Relaxed surfaces of ScAl2F9 (P-3m1)

Miller indices refer to the conventional cell with roughly a = 5.3 Å, c = 6.6 Å. A slab's termination, or an adsorbate's site, needn't be the most stable one. Unless it was free, the lattice is the bulk crystal's, which may come from another functional.

A (10-10) slab (12 Al, 54 F and 6 Sc atoms), relaxed in r2SCAN:
72
Lattice="5.2694 0 0 0 13.0615 0 0 0 28.5902" pbc="T T F"
F 0.241 3.634 7.243
F 5.028 10.164 7.243
F 3.111 1.347 8.429
F 2.158 7.878 8.429
Al 5.147 4.371 8.64
Al 0.122 10.902 8.64
F 3.798 5.405 8.656
F 1.471 11.936 8.656
F 1.109 5.369 9.261
F 4.161 11.9 9.261
Sc 2.659 0.203 9.786
Sc 2.61 6.734 9.786
F 4.883 3.31 9.966
F 0.387 9.841 9.966
F 1.024 1.244 10.359
F 4.246 7.775 10.359
F 3.875 1.179 11.064
F 1.394 7.71 11.064
F 2.96 5.313 11.34
F 2.31 11.844 11.34
Al 5.262 2.264 11.427
Al 0.008 8.795 11.427
F 1.449 3.293 11.822
F 3.821 9.823 11.822
F 4.1 3.28 12.384
F 1.169 9.811 12.384
F 0.413 1.248 12.807
Al 2.633 4.307 12.796
F 4.856 7.779 12.807
Al 2.636 10.837 12.796
F 1.232 5.371 13.204
F 4.038 11.902 13.204
F 3.708 5.362 13.788
F 1.561 11.892 13.788
Sc 0 0 14.295
F 2.336 3.265 14.295
Sc 0 6.531 14.295
F 2.933 9.796 14.295
F 3.708 1.169 14.802
F 1.561 7.7 14.802
F 1.232 1.159 15.386
F 4.038 7.69 15.386
Al 2.633 2.224 15.795
F 0.413 5.283 15.783
Al 2.636 8.755 15.795
F 4.856 11.814 15.783
F 4.1 3.251 16.206
F 1.169 9.782 16.206
F 1.449 3.238 16.768
F 3.821 9.769 16.768
Al 5.262 4.267 17.164
Al 0.008 10.798 17.164
F 2.96 1.218 17.25
F 2.31 7.748 17.25
F 3.875 5.352 17.527
F 1.394 11.882 17.527
F 1.024 5.286 18.231
F 4.246 11.817 18.231
F 4.883 3.221 18.624
F 0.387 9.752 18.624
Sc 2.659 6.328 18.804
Sc 2.61 12.859 18.804
F 1.109 1.162 19.33
F 4.161 7.692 19.33
F 3.798 1.126 19.934
F 1.471 7.656 19.934
Al 5.147 2.159 19.951
Al 0.122 8.69 19.951
F 3.111 5.183 20.161
F 2.158 11.714 20.161
F 0.241 2.897 21.347
F 5.028 9.428 21.347

A (10-10) slab (6 Al, 27 F and 3 Sc atoms), relaxed in r2SCAN with the first 12 atoms held:
36
Lattice="5.2694 0 0 0 6.5308 0 0 0 27.8673" pbc="T T F"
Al 0 2.267 12.013
F 2.635 5.327 12.089
F 1.317 3.265 12.774
F 3.952 3.265 12.774
F 0 1.204 13.459
Al 2.635 4.264 13.535
F 1.383 5.327 14.257
F 3.887 5.327 14.257
Sc 0 0 15.056
F 2.635 3.265 15.056
F 1.383 1.204 15.854
F 3.887 1.204 15.854
F 0 5.087 7.48
Al 2.635 2.276 7.75
F 1.272 3.078 8.354
F 3.997 3.078 8.354
F 2.635 0.821 8.603
Al 0 4.342 8.997
F 1.283 5.323 9.698
F 3.986 5.323 9.698
F 0 3.339 10.516
Sc 2.635 6.501 10.57
F 1.248 1.255 11.159
F 4.021 1.255 11.159
Al 2.635 2.297 16.626
F 0 5.414 16.664
F 1.318 3.349 17.182
F 3.951 3.349 17.182
F 2.635 1.318 18.111
Al 0 4.241 18.131
F 1.278 5.268 18.853
F 3.991 5.268 18.853
F 0 3.023 19.334
Sc 2.635 0.029 19.662
F 1.35 0.516 20.975
F 3.919 0.516 20.975

A (11-20) slab (8 Al, 36 F and 4 Sc atoms), relaxed in r2SCAN with the first 18 atoms held:
48
Lattice="6.5308 0 0 0 9.1268 0 0 0 25.5691" pbc="T T F"
Sc 0 0 11.467
F 5.327 1.596 11.467
Al 4.264 3.042 11.467
F 3.265 4.563 11.467
Al 2.267 6.085 11.467
F 1.204 7.53 11.467
F 5.327 3.765 12.719
F 1.204 5.362 12.719
F 1.204 0.798 12.85
F 3.265 2.282 12.785
F 3.265 6.845 12.785
F 5.327 8.329 12.85
F 3.265 0 14.102
Al 2.267 1.521 14.102
F 1.204 2.967 14.102
Sc 0 4.563 14.102
F 5.327 6.16 14.102
Al 4.264 7.606 14.102
F 6.528 4.562 6.986
F 2.845 1.732 7.429
F 3.683 7.393 7.43
Sc 0 4.564 8.787
F 1.155 2.911 8.926
F 5.376 6.217 8.925
Al 2.305 1.522 8.965
Al 4.225 7.605 8.965
F 3.265 0 9.234
F 1.056 0.718 9.916
F 5.474 8.41 9.916
F 5.246 3.717 10.122
F 1.285 5.41 10.121
F 3.188 2.308 10.259
F 3.344 6.819 10.26
F 3.344 2.255 15.309
F 3.188 6.872 15.31
F 1.285 0.847 15.448
F 5.246 8.281 15.447
F 5.474 3.847 15.653
F 1.056 5.281 15.653
F 3.265 4.563 16.335
F 5.376 1.654 16.644
Al 4.225 3.042 16.604
Al 2.305 6.085 16.604
F 1.155 7.474 16.644
Sc 0 0 16.782
F 3.683 2.83 18.139
F 2.845 6.295 18.14
F 6.528 9.125 18.583

A (0001) slab (8 Al, 36 F and 4 Sc atoms), relaxed in r2SCAN:
48
Lattice="5.2694 0 0 0 9.1268 0 0 0 27.9615" pbc="T T F"
F 2.87 1.57 7.207
F 0.105 5.895 7.358
Al 2.885 1.582 8.826
Al 5.03 5.895 8.955
F 4.336 4.232 9.246
F 0.17 7.628 9.397
F 4.392 1.174 9.534
F 1.895 0.422 9.612
F 2.221 2.939 9.605
F 3.448 6.328 9.614
F 1.072 5.42 10.026
Sc 2.845 4.627 10.683
Sc 0.26 9.054 10.77
F 4.295 3.715 11.821
F 3.934 8.437 11.787
F 0.397 1.551 11.931
F 1.452 8.08 12.013
F 1.582 3.785 12.059
F 3.005 6.067 12.07
Al 0.24 3.048 12.972
Al 2.883 7.571 13.006
F 4.125 2.254 13.865
F 4.376 7.017 13.867
F 0.129 4.578 14.002
F 2.763 9.112 13.96
F 1.49 2.31 14.097
F 1.742 6.673 14.095
Al 2.875 1.516 14.99
Al 0.248 6.119 14.956
F 4.216 0.778 15.903
F 4.087 5.61 15.949
F 0.37 7.624 15.891
F 3.032 3.012 16.03
F 1.66 0.848 16.14
F 1.299 5.253 16.175
Sc 2.894 4.636 17.191
Sc 0.21 9.063 17.279
F 3.707 8.27 17.936
F 4.53 4.142 18.349
F 0.814 7.362 18.347
F 4.856 1.624 18.356
F 1.758 3.39 18.427
F 2.805 6.062 18.565
F 1.702 0.332 18.715
Al 2.395 7.796 19.006
Al 0.25 2.982 19.136
F 2.74 7.795 20.604
F 0.235 2.993 20.754

A (01-11) slab (12 Al, 54 F and 6 Sc atoms), relaxed in r2SCAN with the first 30 atoms held:
72
Lattice="8.3915 0 0 3.3089 10.0058 0 0 0 26.122" pbc="T T F"
F 3.378 1.658 11.063
F 5.032 6.661 11.063
F 6.677 3.342 11.191
F 8.332 8.345 11.191
F 8.323 0.023 11.318
F 9.977 5.026 11.318
F 5.114 2.54 13.026
Al 6.728 3.325 13.009
F 5.9 4.918 13.026
F 6.768 7.543 13.026
Al 8.382 8.328 13.009
F 7.555 9.921 13.026
Al 8.282 0.036 13.113
F 1.504 0.822 13.096
Sc 3.309 1.681 13.061
F 7.505 1.681 13.061
F 2.372 3.447 13.096
F 8.332 4.182 13.061
Al 9.936 5.039 13.113
F 3.158 5.824 13.096
Sc 4.963 6.684 13.061
F 9.159 6.684 13.061
F 4.026 8.45 13.096
F 9.986 9.185 13.061
F 6.686 3.339 14.804
F 8.341 8.342 14.804
F 8.332 0.02 14.931
F 9.986 5.023 14.931
F 3.24 1.704 15.059
F 4.895 6.706 15.059
F 6.683 3.319 7.586
F 5.15 6.626 7.56
F 8.322 8.361 7.58
F 1.861 0.875 9.012
F 2.646 3.185 8.987
Al 5.157 6.617 9.226
F 4.201 0.051 9.28
F 5.009 2.451 9.288
Al 6.662 3.366 9.26
F 3.461 5.808 9.302
F 9.189 6.728 9.334
F 4.238 8.272 9.298
Al 8.286 8.337 9.253
Al 3.459 1.632 9.352
F 7.517 1.731 9.383
F 8.357 4.084 9.357
Sc 1.692 5.004 9.385
F 9.945 9.153 9.364
Sc 3.318 9.983 9.387
F 5.905 4.973 9.461
F 6.714 7.524 9.469
F 7.492 1.63 16.739
Sc 6.609 3.385 16.735
F 3.212 5.844 16.653
F 4.021 8.395 16.661
Sc 8.234 8.363 16.737
F 1.609 0.911 16.834
Al 3.159 1.73 16.77
F 2.417 3.311 16.842
F 8.374 4.214 16.758
F 5.689 5.095 16.824
F 9.129 6.64 16.788
F 6.465 7.56 16.82
F 9.961 9.284 16.765
Al 10.032 5.03 16.869
Al 4.77 6.75 16.896
Al 11.656 10.001 16.862
F 3.972 0.177 17.135
F 4.757 2.487 17.11
F 8.327 0.042 18.536
F 9.996 5.007 18.542
F 4.777 6.742 18.562
